Relaxed crystal structures

AgHg2BS4 (Pmn21), relaxed in r2SCANh:
{"group": "Pmn2_1", "cell": {"a": 7.811, "b": 6.596, "c": 6.436}, "sites": [["Ag", "2a", 0, 0.1489, 0], ["Hg", "4b", 0.2436, 0.3004, 0.4717], ["B", "2a", 0, 0.811, 0.4948], ["S", "2a", 0, 0.0831, 0.6068], ["S", "2a", 0, 0.8081, 0.1946], ["S", "4b", 0.208, 0.6789, 0.5867]]}

MgHg2Se3 (Imm2), relaxed in r2SCANh:
{"group": "Imm2", "cell": {"a": 4.324, "b": 12.908, "c": 6.057}, "sites": [["Mg", "2a", 0, 0, 0], ["Hg", "4d", 0, 0.3347, 0.0046], ["Se", "2b", 0, 0.5, 0.2697], ["Se", "4d", 0, 0.1623, 0.247]]}

MgHg2Se3 (Cc), relaxed in r2SCANh:
{"group": "Cc", "cell": {"a": 7.449, "b": 12.899, "c": 7.471, "beta": 109.61}, "sites": [["Mg", "4a", 0, 0.0828, 0], ["Hg", "4a", 0.0023, 0.4175, 0.0024], ["Hg", "4a", 0.0015, 0.7533, 0.0033], ["Se", "4a", 0.3674, 0.0851, 0.1235], ["Se", "4a", 0.3827, 0.423, 0.1347], ["Se", "4a", 0.381, 0.7456, 0.1245]]}

Mg4HgS5 (R3m), relaxed in r2SCANh:
{"group": "R3m", "cell": {"a": 4.039, "c": 49.364}, "sites": [["Mg", "3a", 0, 0, 0], ["Mg", "3a", 0, 0, 0.197], ["Mg", "3a", 0, 0, 0.3989], ["Mg", "3a", 0, 0, 0.7979], ["Hg", "3a", 0, 0, 0.5971], ["S", "3a", 0, 0, 0.1473], ["S", "3a", 0, 0, 0.3493], ["S", "3a", 0, 0, 0.5456], ["S", "3a", 0, 0, 0.7483], ["S", "3a", 0, 0, 0.9505]]}

Mg4HgS5 (Cmc21), relaxed in r2SCANh:
{"group": "Cmc2_1", "cell": {"a": 20.246, "b": 7.006, "c": 6.544}, "sites": [["Hg", "4a", 0, 0.3264, 0], ["Mg", "8b", 0.2014, 0.3344, 0.0004], ["Mg", "8b", 0.3979, 0.3325, -0.0002], ["S", "4a", 0, 0.3221, 0.3922], ["S", "8b", 0.2004, 0.3356, 0.3764], ["S", "8b", 0.3951, 0.339, 0.3739]]}

Cu2HgSiSeS3 (Pmn21), relaxed in r2SCANh:
{"group": "Pmn2_1", "cell": {"a": 7.7, "b": 6.497, "c": 6.383}, "sites": [["Hg", "2a", 0, 0.1568, 0.995], ["Cu", "4b", 0.2356, 0.3333, 0.4897], ["Si", "2a", 0, 0.823, 0.5155], ["S", "2a", 0, 0.1432, 0.5955], ["Se", "2a", 0, 0.7862, 0.16], ["S", "4b", 0.2218, 0.6611, 0.634]]}
